Relaxed point defects in CsYTe2 (R-3m)

Each is one defect in a periodic cell, named by the atoms that it adds and removes. Nearby atoms may have rearranged, and its site needn't be the most stable one. Unless it was free, the lattice is the bulk crystal's, which may come from another functional.

One Te vacancy (Cs12Te23Y12, charge +2), relaxed in r2SCAN+rVV10:
47
Lattice="-9.0076 2.6003 -8.8555 -2.2519 -9.1009 -8.8555 -11.2595 1.3001 8.8555" pbc="T T T"
Cs -11.258 -6.498 -17.704
Te -13.428 -5.247 -14.86
Y -11.246 -3.603 -13.463
Te -6.811 -6.53 -11.581
Te -13.451 -2.627 -11.59
Te -9.064 -2.627 -11.581
Cs -18.029 -5.171 -8.863
Cs -4.521 -5.234 -8.852
Cs -6.797 -1.296 -8.854
Cs -13.554 -5.168 -8.806
Cs -8.979 -5.177 -8.801
Cs -11.22 -1.256 -8.834
Te -13.651 -0.079 -6.209
Te -8.989 -7.814 -6.128
Te -15.802 -3.905 -6.109
Te -11.265 -3.873 -6.124
Te -6.725 -3.882 -6.103
Te -20.336 -3.94 -6.031
Te -9.007 0.099 -6.002
Y -11.536 1.143 -4.603
Y -6.494 1.164 -4.602
Y -15.71 -6.495 -4.404
Y -11.239 -6.487 -4.441
Y -6.752 -6.495 -4.429
Y -18.034 -2.607 -4.402
Y -13.554 -2.647 -4.405
Y -9.003 -2.594 -4.427
Y -4.498 -2.595 -4.381
Y -15.826 1.294 -4.408
Te -13.496 -5.206 -2.711
Te -9.001 -5.194 -2.742
Te -15.79 -1.309 -2.715
Te -11.251 -1.258 -2.746
Te -2.237 -1.289 -2.723
Te -6.749 -1.235 -2.728
Te -18.015 2.62 -2.715
Te -13.472 2.593 -2.749
Cs -6.814 -3.932 -0.057
Cs -13.477 0.024 -0.098
Cs -11.243 -3.927 -0.009
Cs -9.005 -0.049 0.05
Cs -4.449 0.017 0.02
Te -13.505 -2.459 2.644
Te -15.638 1.239 2.648
Te -9.03 -2.627 2.745
Te -11.249 1.307 2.726
Y -11.231 -1.256 4.449

One Y vacancy (Cs12Te24Y11, charge -3), relaxed in r2SCAN+rVV10:
47
Lattice="-9.0076 2.6003 -8.8555 -2.2519 -9.1009 -8.8555 -11.2595 1.3001 8.8555" pbc="T T T"
Y -11.257 -3.904 -13.287
Te -11.262 -6.506 -11.566
Te -6.787 -6.499 -11.593
Te -13.474 -2.609 -11.581
Te -9.018 -2.631 -11.591
Cs -18.054 -5.195 -8.938
Cs -6.777 -1.388 -8.851
Cs -11.233 -1.217 -8.872
Cs -13.469 -5.217 -8.782
Cs -9.05 -5.23 -8.788
Cs -4.59 -5.18 -8.844
Cs -15.652 -1.24 -8.833
Te -8.894 -7.852 -6.17
Te -20.26 -3.904 -6.152
Te -15.79 -3.898 -6.163
Te -11.245 -3.793 -6.165
Te -4.47 -7.807 -6.125
Te -6.745 -3.905 -6.119
Te -13.5 0.002 -6.088
Te -8.994 0.024 -6.125
Y -15.68 -6.501 -4.45
Y -6.837 -6.513 -4.413
Y -13.467 -2.681 -4.432
Y -9.051 -2.675 -4.415
Y -18.016 -2.604 -4.428
Y -4.503 -2.605 -4.431
Y -11.256 1.298 -4.435
Y -6.755 1.296 -4.431
Y -15.806 1.373 -4.432
Te -15.774 -1.308 -2.775
Te -13.616 -5.161 -2.703
Te -8.881 -5.132 -2.664
Te -11.25 -1.276 -2.702
Te -6.741 -1.269 -2.723
Te -2.257 -1.31 -2.746
Te -18.028 2.481 -2.699
Te -13.484 2.587 -2.699
Cs -13.464 -7.779 -0.076
Cs -11.269 -3.945 -0.083
Cs -13.622 -0.067 -0.033
Cs -4.419 -0.026 -0.013
Cs -8.997 0.037 0.077
Te -13.523 -2.64 2.718
Te -9.013 -2.633 2.691
Te -11.381 1.224 2.656
Te -15.799 1.299 2.718
Y -11.21 -1.236 4.405

One Y vacancy (Cs12Te24Y11, charge -2, atomic moments summing to 0.6 μB), relaxed in r2SCAN+rVV10:
47
Lattice="-9.0076 2.6003 -8.8555 -2.2519 -9.1009 -8.8555 -11.2595 1.3001 8.8555" pbc="T T T"
Y -11.256 -3.905 -13.287
Te -11.247 -6.501 -11.567
Te -6.786 -6.493 -11.59
Te -13.479 -2.608 -11.58
Te -9.012 -2.612 -11.591
Cs -18.046 -5.198 -8.924
Cs -11.234 -1.242 -8.879
Cs -13.477 -5.212 -8.797
Cs -9.042 -5.224 -8.796
Cs -4.577 -5.19 -8.848
Cs -6.777 -1.366 -8.841
Cs -15.66 -1.235 -8.823
Te -8.904 -7.842 -6.153
Te -20.273 -3.911 -6.153
Te -15.791 -3.886 -6.16
Te -4.472 -7.816 -6.127
Te -6.749 -3.905 -6.11
Te -11.245 -3.807 -6.109
Te -13.472 -0.013 -6.1
Te -9 0.003 -6.127
Y -15.776 1.355 -4.465
Y -15.714 -6.49 -4.445
Y -6.803 -6.52 -4.417
Y -13.497 -2.664 -4.4
Y -9.021 -2.657 -4.386
Y -18.022 -2.604 -4.442
Y -4.503 -2.604 -4.432
Y -11.25 1.296 -4.421
Y -6.755 1.295 -4.432
Te -15.8 -1.295 -2.763
Te -2.255 -1.307 -2.753
Te -18.025 2.499 -2.754
Te -13.612 -5.167 -2.711
Te -8.879 -5.146 -2.683
Te -11.249 -1.28 -2.699
Te -6.729 -1.266 -2.72
Te -13.483 2.577 -2.704
Cs -13.473 -7.785 -0.068
Cs -11.272 -3.948 -0.074
Cs -13.613 -0.073 -0.041
Cs -4.428 -0.018 -0.014
Cs -8.992 0.04 0.067
Te -13.534 -2.642 2.714
Te -9.015 -2.629 2.687
Te -11.385 1.238 2.677
Te -15.793 1.301 2.715
Y -11.241 -1.253 4.378

One interstitial Te atom (Cs12Te25Y12, charge -1, atomic moments summing to 0.6 μB), loosely relaxed in r2SCAN+rVV10:
49
Lattice="-9.0076 2.6003 -8.8555 -2.2519 -9.1009 -8.8555 -11.2595 1.3001 8.8555" pbc="T T T"
Y -11.284 -3.862 -13.262
Te -13.567 -2.635 -11.567
Te -11.344 -6.457 -11.534
Te -6.808 -6.524 -11.515
Te -9.054 -2.614 -11.54
Cs -18.042 -5.185 -8.808
Cs -13.526 -5.176 -8.792
Cs -9.059 -5.214 -8.827
Cs -15.763 -1.335 -8.796
Cs -11.303 -1.338 -8.807
Cs -6.764 -1.306 -8.836
Cs -9.02 2.552 -8.848
Te -9.055 -7.834 -6.174
Te -4.494 -7.732 -6.205
Te -6.666 -3.95 -6.205
Te -8.967 0.009 -6.187
Te -11.312 -3.91 -6.069
Te -13.537 -0.057 -6.066
Te -20.346 -4.038 -5.988
Te -15.756 -3.91 -6.039
Y -8.89 -2.693 -4.566
Y -11.265 1.412 -4.557
Y -6.766 -6.524 -4.49
Y -15.807 -6.513 -4.368
Y -11.267 -6.53 -4.425
Y -18.065 -2.643 -4.406
Y -4.483 -2.636 -4.394
Y -15.806 1.281 -4.441
Y -6.856 1.24 -4.27
Y -13.463 -2.566 -4.083
Te -10.843 -1.098 -3.034
Te -8.953 -5.227 -2.784
Te -15.998 -1.232 -2.761
Te -13.509 2.633 -2.8
Te -13.53 -5.413 -2.728
Te -6.762 -1.403 -2.669
Te -2.271 -1.338 -2.678
Te -18.012 2.59 -2.7
Te -12.876 -2.088 -1.132
Cs -15.73 -3.896 -0.071
Cs -9.216 -0.111 0.018
Cs -4.543 -0.046 0.025
Cs -10.897 -4.444 0.152
Cs -13.766 0.778 0.241
Te -13.504 -2.589 2.747
Te -9.053 -2.625 2.741
Te -11.278 1.282 2.785
Te -15.914 1.314 2.893
Y -11.296 -1.332 4.454

One interstitial Y atom (Cs12Te24Y13, charge +3), relaxed in r2SCAN+rVV10:
49
Lattice="-9.0076 2.6003 -8.8555 -2.2519 -9.1009 -8.8555 -11.2595 1.3001 8.8555" pbc="T T T"
Y -11.614 -4.101 -13.123
Te -9.015 -2.605 -11.814
Te -11.265 -6.579 -11.546
Te -6.781 -6.588 -11.529
Te -13.585 -2.563 -11.543
Cs -17.922 -5.207 -8.853
Cs -9.007 -5.184 -8.857
Cs -4.521 -5.233 -8.865
Cs -11.247 -1.306 -8.857
Cs -6.782 -1.315 -8.863
Cs -13.467 -5.176 -8.848
Cs -15.771 -1.348 -8.828
Te -4.558 -7.835 -6.171
Te -11.255 -3.898 -6.154
Te -9.024 -7.805 -6.125
Te -20.255 -4.091 -6.122
Te -15.71 -3.936 -6.129
Te -6.756 -3.894 -6.141
Te -13.524 -0.012 -6.123
Te -9 -0.005 -6.142
Y -20.26 -1.297 -5.864
Y -6.8 -6.489 -4.464
Y -9.028 -2.612 -4.468
Y -11.271 1.256 -4.462
Y -15.801 -6.524 -4.427
Y -11.228 -6.443 -4.437
Y -13.447 -2.601 -4.436
Y -4.659 -2.547 -4.365
Y -6.788 1.141 -4.366
Y -15.604 1.394 -4.343
Y -17.654 -2.789 -4.22
Te -13.551 -5.22 -2.769
Te -8.974 -5.207 -2.749
Te -11.248 -1.269 -2.748
Te -2.34 -1.279 -2.671
Te -15.667 -1.249 -2.661
Te -17.926 2.662 -2.66
Te -13.425 2.651 -2.71
Te -6.843 -1.349 -2.647
Cs -11.271 -3.908 -0.419
Cs -9.05 0.022 0.026
Cs -4.586 -0.048 0.038
Cs -0.036 0.003 -0.01
Cs -13.47 0.075 0.003
Te -13.675 -2.503 2.738
Te -15.802 1.277 2.745
Te -11.263 1.362 2.725
Te -8.838 -2.499 2.766
Y -11.241 -0.894 4.635

One interstitial Y atom (Cs12Te24Y13, charge +2, atomic moments summing to 0.7 μB), loosely relaxed in r2SCAN+rVV10:
49
Lattice="-9.0076 2.6003 -8.8555 -2.2519 -9.1009 -8.8555 -11.2595 1.3001 8.8555" pbc="T T T"
Y -11.57 -4.077 -13.131
Te -9.026 -2.618 -11.768
Te -11.271 -6.571 -11.541
Te -6.78 -6.591 -11.528
Te -13.578 -2.571 -11.538
Cs -9.002 -5.171 -8.876
Cs -4.53 -5.24 -8.866
Cs -11.231 -1.307 -8.875
Cs -6.787 -1.318 -8.878
Cs -17.938 -5.2 -8.832
Cs -13.476 -5.18 -8.843
Cs -15.758 -1.346 -8.822
Te -4.551 -7.831 -6.16
Te -9.008 -7.794 -6.118
Te -20.298 -4.089 -6.136
Te -15.73 -3.933 -6.119
Te -11.253 -3.896 -6.145
Te -6.761 -3.89 -6.136
Te -13.503 -0.007 -6.115
Te -8.999 -0.009 -6.137
Y -6.79 -6.489 -4.457
Y -9.021 -2.608 -4.463
Y -11.266 1.264 -4.455
Y -15.795 -6.522 -4.416
Y -11.236 -6.464 -4.438
Y -13.468 -2.6 -4.439
Y -4.631 -2.55 -4.364
Y -6.778 1.169 -4.366
Y -15.623 1.382 -4.333
Y -17.741 -2.75 -4.245
Te -13.543 -5.218 -2.764
Te -8.976 -5.206 -2.748
Te -15.669 -1.259 -2.663
Te -11.251 -1.272 -2.747
Te -2.342 -1.275 -2.673
Te -17.931 2.664 -2.665
Te -13.422 2.653 -2.703
Te -6.84 -1.344 -2.649
Cs -11.275 -3.914 -0.407
Cs -9.041 0.03 0.034
Cs -4.586 -0.048 0.027
Cs -0.048 -0.003 -0.014
Cs -13.475 0.061 0.023
Te -13.713 -2.538 2.714
Te -8.759 -2.464 2.73
Te -15.802 1.28 2.743
Te -11.267 1.347 2.736
Y -11.207 -3.854 2.97
Y -11.249 -0.998 4.605

Te in place of one Cs atom (Cs11Te25Y12, charge +1), relaxed in r2SCAN+rVV10:
48
Lattice="-9.0076 2.6003 -8.8555 -2.2519 -9.1009 -8.8555 -11.2595 1.3001 8.8555" pbc="T T T"
Y -11.266 -3.951 -13.242
Te -6.727 -6.473 -11.559
Te -9.011 -2.563 -11.564
Te -11.245 -6.519 -11.515
Te -13.52 -2.618 -11.532
Cs -11.259 -1.24 -8.863
Cs -4.402 -5.369 -8.815
Cs -18.108 -5.217 -8.759
Cs -13.538 -5.208 -8.839
Cs -9.007 -5.247 -8.844
Cs -6.712 -1.294 -8.779
Te -15.772 -3.773 -6.177
Te -11.245 -3.772 -6.183
Te -6.803 -3.984 -6.142
Te -20.305 -3.934 -6.08
Te -13.47 0.006 -6.133
Te -8.985 0.056 -6.095
Te -9.083 -7.876 -5.999
Te -4.504 -7.83 -6.045
Y -15.715 -6.274 -4.514
Y -11.279 -6.277 -4.523
Y -4.645 -2.771 -4.48
Y -15.658 1.145 -4.453
Y -6.776 -6.57 -4.358
Y -18.066 -2.609 -4.406
Y -13.495 -2.555 -4.405
Y -8.995 -2.543 -4.402
Y -11.222 1.303 -4.37
Y -6.735 1.309 -4.386
Te -13.493 -5.147 -2.78
Te -2.205 -1.08 -2.756
Te -9.023 -5.169 -2.722
Te -15.773 -1.328 -2.685
Te -11.244 -1.313 -2.685
Te -6.692 -1.308 -2.7
Te -13.581 2.546 -2.66
Te -20.257 2.872 -1.018
Cs -11.333 -4.036 0.036
Cs -6.784 -3.85 -0.019
Cs -8.996 -0.031 0.031
Cs -13.503 -0.047 0.054
Cs -4.453 0.08 0.085
Te -13.536 -2.626 2.773
Te -9.012 -2.603 2.752
Te -11.252 1.322 2.752
Te -15.673 1.224 2.874
Y -11.272 -1.36 4.371
Te -9.056 0.216 6.095

Te in place of one Cs atom (Cs11Te25Y12, charge -1), relaxed in r2SCAN+rVV10:
48
Lattice="-9.0076 2.6003 -8.8555 -2.2519 -9.1009 -8.8555 -11.2595 1.3001 8.8555" pbc="T T T"
Y -11.264 -3.874 -13.209
Te -8.995 -2.552 -11.575
Te -13.541 -2.532 -11.573
Te -11.276 -6.471 -11.488
Te -6.68 -6.482 -11.544
Cs -8.961 -5.188 -8.873
Cs -13.573 -5.128 -8.866
Cs -11.26 -1.262 -8.879
Cs -18.448 -5.212 -8.836
Te -8.924 1.436 -8.501
Te -8.942 -7.813 -6.199
Te -15.816 -3.882 -6.186
Te -11.229 -3.872 -6.178
Te -6.742 -3.905 -6.154
Te -13.499 0.02 -6.108
Te -4.492 -7.782 -5.988
Te -20.297 -3.854 -5.998
Te -9.044 0.208 -6.003
Y -15.741 -6.495 -4.493
Y -11.247 -6.521 -4.52
Y -13.521 -2.624 -4.47
Y -4.486 -2.562 -4.46
Y -15.801 1.301 -4.462
Y -6.758 -6.483 -4.419
Y -8.984 -2.66 -4.443
Y -18.02 -2.582 -4.412
Y -11.379 1.395 -4.295
Y -6.683 1.399 -4.336
Te -2.225 -1.282 -2.865
Te -18.055 2.612 -2.872
Te -13.483 -5.235 -2.826
Te -11.231 -1.315 -2.757
Te -6.753 -1.27 -2.753
Te -9.033 -5.191 -2.744
Te -15.729 -1.312 -2.744
Te -13.641 2.653 -2.644
Cs -15.625 -4.091 0.004
Cs -11.367 -4.077 -0.008
Cs -6.761 -3.866 -0.012
Cs -17.95 -0.051 -0.037
Cs -13.535 -0.011 -0.012
Cs -8.961 -0.033 -0.019
Cs -4.114 -0.045 0.004
Te -11.255 1.312 2.628
Te -13.527 -2.62 2.704
Te -9.027 -2.631 2.677
Te -15.804 1.344 2.715
Y -11.269 -1.297 4.364

Te in place of one Cs atom (Cs11Te25Y12, charge -3), relaxed in r2SCAN+rVV10:
48
Lattice="-9.0076 2.6003 -8.8555 -2.2519 -9.1009 -8.8555 -11.2595 1.3001 8.8555" pbc="T T T"
Te -13.485 -5.263 -14.683
Y -11.262 -3.914 -13.123
Te -6.66 -6.548 -11.555
Te -8.985 -2.517 -11.554
Te -13.48 -2.508 -11.492
Te -11.265 -6.517 -11.375
Cs -4.24 -5.678 -8.858
Cs -18.58 -5.208 -8.866
Cs -13.576 -5.095 -8.854
Cs -8.876 -5.139 -8.869
Cs -15.762 -1.317 -8.853
Cs -7.018 -0.858 -8.854
Te -9.006 2.584 -8.856
Cs -10.986 -0.818 -8.845
Te -8.867 -7.828 -6.234
Te -15.869 -3.888 -6.22
Te -11.198 -3.788 -6.23
Te -6.723 -3.903 -6.146
Te -13.475 0.003 -6.121
Te -20.335 -3.956 -5.858
Te -9.033 0.033 -5.829
Y -15.762 -6.516 -4.591
Y -11.218 -6.495 -4.634
Y -13.546 -2.624 -4.477
Y -4.471 -2.594 -4.467
Y -15.787 1.257 -4.48
Y -6.73 -6.492 -4.371
Y -18.048 -2.637 -4.388
Y -8.971 -2.608 -4.375
Y -6.756 1.283 -4.266
Y -11.304 1.26 -4.218
Te -13.488 -5.265 -3.028
Te -2.184 -1.278 -2.997
Te -9.045 -5.239 -2.736
Te -15.796 -1.333 -2.703
Te -11.317 -1.444 -2.62
Te -6.648 -1.344 -2.632
Te -13.653 2.595 -2.615
Cs -11.528 -4.401 -0.012
Cs -13.644 -0.091 0.011
Cs -8.934 -0.137 -0.002
Cs -3.95 -0.028 0.005
Te -11.253 1.285 2.514
Te -9.032 -2.725 2.632
Te -13.537 -2.713 2.697
Te -15.862 1.313 2.698
Y -11.256 -1.319 4.264
Te -9.036 0.024 5.832

Te in place of one Cs atom (Cs11Te25Y12, charge -2, atomic moments summing to 0.6 μB), relaxed in r2SCAN+rVV10:
48
Lattice="-9.0076 2.6003 -8.8555 -2.2519 -9.1009 -8.8555 -11.2595 1.3001 8.8555" pbc="T T T"
Te -13.491 -5.257 -14.734
Y -11.263 -3.913 -13.15
Te -6.677 -6.543 -11.563
Te -8.99 -2.538 -11.556
Te -13.49 -2.526 -11.51
Te -11.263 -6.517 -11.415
Cs -4.284 -5.593 -8.856
Cs -18.484 -5.208 -8.859
Cs -8.907 -5.157 -8.868
Cs -13.566 -5.121 -8.856
Cs -15.762 -1.317 -8.855
Cs -6.974 -0.941 -8.855
Te -9.008 2.588 -8.855
Cs -11.033 -0.907 -8.849
Te -8.888 -7.831 -6.217
Te -15.855 -3.891 -6.202
Te -6.728 -3.904 -6.153
Te -11.21 -3.803 -6.213
Te -13.477 0.002 -6.118
Te -20.315 -3.943 -5.908
Te -9.032 0.022 -5.88
Y -15.762 -6.514 -4.563
Y -11.221 -6.494 -4.609
Y -13.543 -2.619 -4.472
Y -4.482 -2.605 -4.47
Y -15.78 1.26 -4.471
Y -6.738 -6.494 -4.382
Y -18.035 -2.628 -4.384
Y -8.974 -2.613 -4.383
Y -6.756 1.279 -4.295
Y -11.299 1.262 -4.246
Te -13.489 -5.253 -2.977
Te -2.205 -1.286 -2.944
Te -9.041 -5.237 -2.739
Te -15.789 -1.329 -2.7
Te -6.662 -1.342 -2.653
Te -11.307 -1.426 -2.642
Te -13.63 2.598 -2.636
Cs -11.486 -4.325 -0.005
Cs -13.612 -0.076 0.013
Cs -8.952 -0.111 0
Cs -4.035 -0.025 0.003
Te -11.253 1.282 2.559
Te -13.531 -2.697 2.701
Te -9.029 -2.706 2.658
Te -15.839 1.307 2.704
Y -11.26 -1.321 4.296
Te -9.031 0.023 5.877

Te in place of one Y atom (Cs12Te25Y11, charge -1), relaxed in r2SCAN+rVV10:
48
Lattice="-9.0076 2.6003 -8.8555 -2.2519 -9.1009 -8.8555 -11.2595 1.3001 8.8555" pbc="T T T"
Y -11.234 -3.9 -13.287
Te -11.272 -6.492 -11.575
Te -6.886 -6.478 -11.557
Te -13.511 -2.612 -11.604
Te -8.996 -2.58 -11.574
Cs -18.001 -5.224 -8.887
Cs -11.234 -1.369 -8.865
Cs -13.524 -5.177 -8.832
Cs -9.083 -5.233 -8.755
Cs -4.783 -5.079 -8.734
Te -8.529 -8.038 -6.416
Te -4.366 -7.829 -6.157
Te -20.251 -3.913 -6.141
Te -15.793 -3.883 -6.115
Te -6.808 -3.849 -6.074
Te -13.439 -0.128 -6.127
Te -9.014 -0.023 -6.14
Te -11.325 -3.917 -6.014
Y -15.672 1.328 -4.575
Y -6.703 -6.586 -4.541
Te -11.264 -6.496 -4.451
Y -18.032 -2.582 -4.423
Y -9.039 -2.604 -4.379
Y -4.501 -2.601 -4.433
Y -11.24 1.277 -4.437
Y -6.776 1.297 -4.428
Y -15.812 -6.419 -4.32
Y -13.602 -2.628 -4.282
Te -17.95 2.623 -2.854
Te -8.995 -5.292 -2.822
Te -2.195 -1.355 -2.788
Te -11.249 -1.278 -2.671
Te -6.752 -1.303 -2.709
Te -15.834 -1.178 -2.732
Te -13.476 2.578 -2.743
Te -13.978 -4.971 -2.446
Cs -13.429 -7.776 -0.1
Cs -11.301 -3.979 -0.079
Cs -4.217 -0.128 -0.122
Cs -6.771 -3.908 -0.024
Cs -13.498 0.002 0.018
Cs -18.036 0.074 0.001
Cs -8.956 0.076 0.078
Te -13.508 -2.602 2.704
Te -9.012 -2.627 2.666
Te -15.76 1.312 2.741
Te -11.277 1.386 2.805
Y -11.22 -1.299 4.375

Te in place of one Y atom (Cs12Te25Y11, charge -3), relaxed in r2SCAN+rVV10:
48
Lattice="-9.0076 2.6003 -8.8555 -2.2519 -9.1009 -8.8555 -11.2595 1.3001 8.8555" pbc="T T T"
Y -11.2 -3.854 -13.262
Te -8.995 -2.516 -11.608
Te -11.267 -6.472 -11.546
Te -6.891 -6.42 -11.494
Te -13.393 -2.564 -11.517
Cs -17.96 -5.19 -8.858
Cs -11.17 -1.154 -8.852
Cs -4.573 -5.173 -8.783
Cs -6.807 -1.492 -8.777
Cs -15.609 -1.25 -8.795
Cs -9.142 -5.256 -8.687
Cs -13.389 -5.217 -8.712
Te -8.595 -7.907 -6.154
Te -4.432 -7.776 -6.084
Te -20.263 -3.906 -6.144
Te -15.803 -3.858 -6.114
Te -11.205 -3.64 -6.15
Te -13.49 0.014 -6.06
Te -8.986 0.039 -6.083
Te -6.708 -3.918 -6.034
Te -11.633 -7.519 -5.861
Y -13.476 -2.667 -4.425
Y -9.015 -2.652 -4.372
Y -18.086 -2.555 -4.436
Y -4.42 -2.579 -4.417
Y -11.245 1.322 -4.407
Y -6.78 1.311 -4.392
Y -15.783 1.355 -4.378
Y -6.716 -6.467 -4.274
Y -15.861 -6.347 -4.278
Te -15.826 -1.351 -2.819
Te -2.165 -1.253 -2.756
Te -13.634 -5.146 -2.669
Te -11.266 -1.281 -2.701
Te -6.672 -1.274 -2.714
Te -8.862 -5.132 -2.63
Te -13.439 2.587 -2.634
Te -17.902 2.364 -2.472
Cs -13.809 -0.214 -0.211
Cs -11.258 -3.949 -0.057
Cs -8.976 -0.105 -0.079
Cs -13.424 -7.775 -0.038
Cs -4.329 -0.048 -0.022
Te -12.137 1.239 2.446
Te -13.446 -2.59 2.742
Te -8.972 -2.626 2.677
Te -15.864 1.318 2.76
Y -11.006 -0.951 4.295

Te in place of one Y atom (Cs12Te25Y11, charge -2, atomic moments summing to 0.6 μB), relaxed in r2SCAN+rVV10:
48
Lattice="-9.0076 2.6003 -8.8555 -2.2519 -9.1009 -8.8555 -11.2595 1.3001 8.8555" pbc="T T T"
Y -11.217 -3.859 -13.279
Te -8.993 -2.527 -11.612
Te -11.267 -6.462 -11.546
Te -6.868 -6.433 -11.52
Te -13.401 -2.546 -11.537
Cs -17.979 -5.165 -8.865
Cs -11.18 -1.162 -8.853
Cs -9.066 -5.161 -8.76
Cs -4.559 -5.175 -8.804
Cs -13.459 -5.136 -8.787
Cs -6.79 -1.457 -8.761
Cs -15.638 -1.248 -8.83
Te -8.635 -7.895 -6.189
Te -11.221 -3.729 -6.167
Te -4.463 -7.781 -6.089
Te -20.27 -3.901 -6.142
Te -15.794 -3.859 -6.123
Te -13.477 0.003 -6.083
Te -8.994 0.035 -6.092
Te -6.71 -3.904 -6.049
Te -11.556 -7.602 -5.364
Y -13.457 -2.673 -4.427
Y -9.029 -2.661 -4.386
Y -18.063 -2.576 -4.445
Y -4.446 -2.558 -4.414
Y -15.763 1.3 -4.425
Y -11.245 1.318 -4.404
Y -6.785 1.31 -4.402
Y -15.844 -6.354 -4.302
Y -6.711 -6.443 -4.284
Te -15.812 -1.338 -2.801
Te -2.168 -1.258 -2.768
Te -13.632 -5.151 -2.681
Te -8.889 -5.155 -2.668
Te -11.245 -1.276 -2.692
Te -6.717 -1.261 -2.706
Te -13.474 2.592 -2.674
Te -17.926 2.346 -2.509
Cs -13.759 -0.168 -0.176
Cs -11.267 -3.954 -0.078
Cs -4.342 -0.06 -0.056
Cs -13.456 -7.766 -0.034
Cs -9.019 0.036 0.035
Te -11.938 1.255 2.466
Te -13.472 -2.592 2.724
Te -8.979 -2.647 2.656
Te -15.817 1.331 2.749
Y -11.089 -1.127 4.316

Cs in place of one Te atom (Cs13Te23Y12, charge +3), loosely relaxed in r2SCAN+rVV10:
48
Lattice="-9.0076 2.6003 -8.8555 -2.2519 -9.1009 -8.8555 -11.2595 1.3001 8.8555" pbc="T T T"
Te -13.396 -5.246 -14.853
Y -11.242 -3.434 -13.605
Te -6.881 -6.554 -11.554
Te -13.401 -2.651 -11.586
Te -9.139 -2.654 -11.557
Cs -11.27 -6.455 -11.504
Cs -18.017 -5.158 -8.862
Cs -22.505 -5.184 -8.836
Cs -4.531 -5.233 -8.841
Cs -6.816 -1.288 -8.84
Cs -11.221 -1.24 -8.816
Cs -13.681 -5.072 -8.666
Cs -8.861 -5.097 -8.651
Te -13.781 -0.144 -6.263
Te -8.977 -7.811 -6.098
Te -11.267 -3.847 -6.092
Te -6.686 -3.846 -6.065
Te -20.363 -3.94 -6.007
Te -15.848 -3.894 -6.049
Te -9.003 0.145 -5.984
Y -11.668 1.078 -4.748
Y -6.364 1.109 -4.732
Y -15.691 -6.486 -4.365
Y -11.232 -6.472 -4.424
Y -6.731 -6.48 -4.422
Y -13.58 -2.651 -4.372
Y -8.988 -2.572 -4.416
Y -15.851 1.288 -4.379
Y -18.071 -2.613 -4.338
Y -4.472 -2.567 -4.347
Te -8.994 -5.18 -2.752
Te -11.226 -1.192 -2.775
Te -13.409 2.602 -2.775
Te -13.489 -5.191 -2.682
Te -15.804 -1.307 -2.681
Te -2.226 -1.275 -2.686
Te -6.754 -1.163 -2.727
Te -18.007 2.633 -2.689
Cs -13.427 0.071 -0.163
Cs -6.854 -3.946 -0.101
Cs -11.233 -3.904 -0.008
Cs -4.446 0.02 0.042
Cs -9.001 -0.182 0.184
Te -13.487 -2.311 2.583
Te -15.52 1.206 2.595
Te -9.052 -2.655 2.802
Te -11.235 1.328 2.753
Y -11.222 -1.227 4.484

Cs in place of one Y atom (Cs13Te24Y11, charge -2), relaxed in r2SCAN+rVV10:
48
Lattice="-9.0076 2.6003 -8.8555 -2.2519 -9.1009 -8.8555 -11.2595 1.3001 8.8555" pbc="T T T"
Y -11.249 -3.917 -13.286
Te -11.259 -6.501 -11.552
Te -6.809 -6.483 -11.604
Te -9.018 -2.659 -11.601
Te -13.438 -2.595 -11.571
Cs -18.039 -5.208 -8.924
Cs -11.196 -1.121 -8.928
Cs -13.482 -5.197 -8.794
Cs -9.047 -5.225 -8.784
Cs -4.685 -5.165 -8.788
Cs -6.814 -1.481 -8.789
Cs -15.559 -1.183 -8.777
Te -8.674 -7.961 -6.271
Te -11.232 -3.535 -6.27
Te -20.264 -3.903 -6.166
Te -15.782 -3.887 -6.176
Te -4.447 -7.823 -6.113
Te -6.773 -3.913 -6.058
Te -13.463 0.024 -6.082
Te -8.993 0.056 -6.119
Y -15.78 -6.485 -4.476
Y -18.033 -2.613 -4.461
Cs -11.257 -6.503 -4.432
Y -6.735 -6.519 -4.385
Y -13.512 -2.598 -4.43
Y -9.011 -2.575 -4.386
Y -4.501 -2.601 -4.43
Y -15.757 1.296 -4.432
Y -11.237 1.308 -4.401
Y -6.764 1.314 -4.431
Te -15.809 -1.325 -2.781
Te -2.231 -1.289 -2.802
Te -11.26 -1.276 -2.684
Te -6.712 -1.239 -2.713
Te -13.487 2.583 -2.686
Te -13.839 -5.044 -2.592
Te -18.038 2.232 -2.593
Te -8.688 -5.016 -2.55
Cs -13.467 -7.779 -0.078
Cs -11.276 -3.923 -0.071
Cs -13.71 -0.118 -0.083
Cs -4.316 -0.038 -0.074
Cs -8.989 0.021 0.064
Te -11.578 1.113 2.544
Te -13.551 -2.665 2.708
Te -9.003 -2.628 2.681
Te -15.833 1.293 2.711
Y -11.254 -1.328 4.381
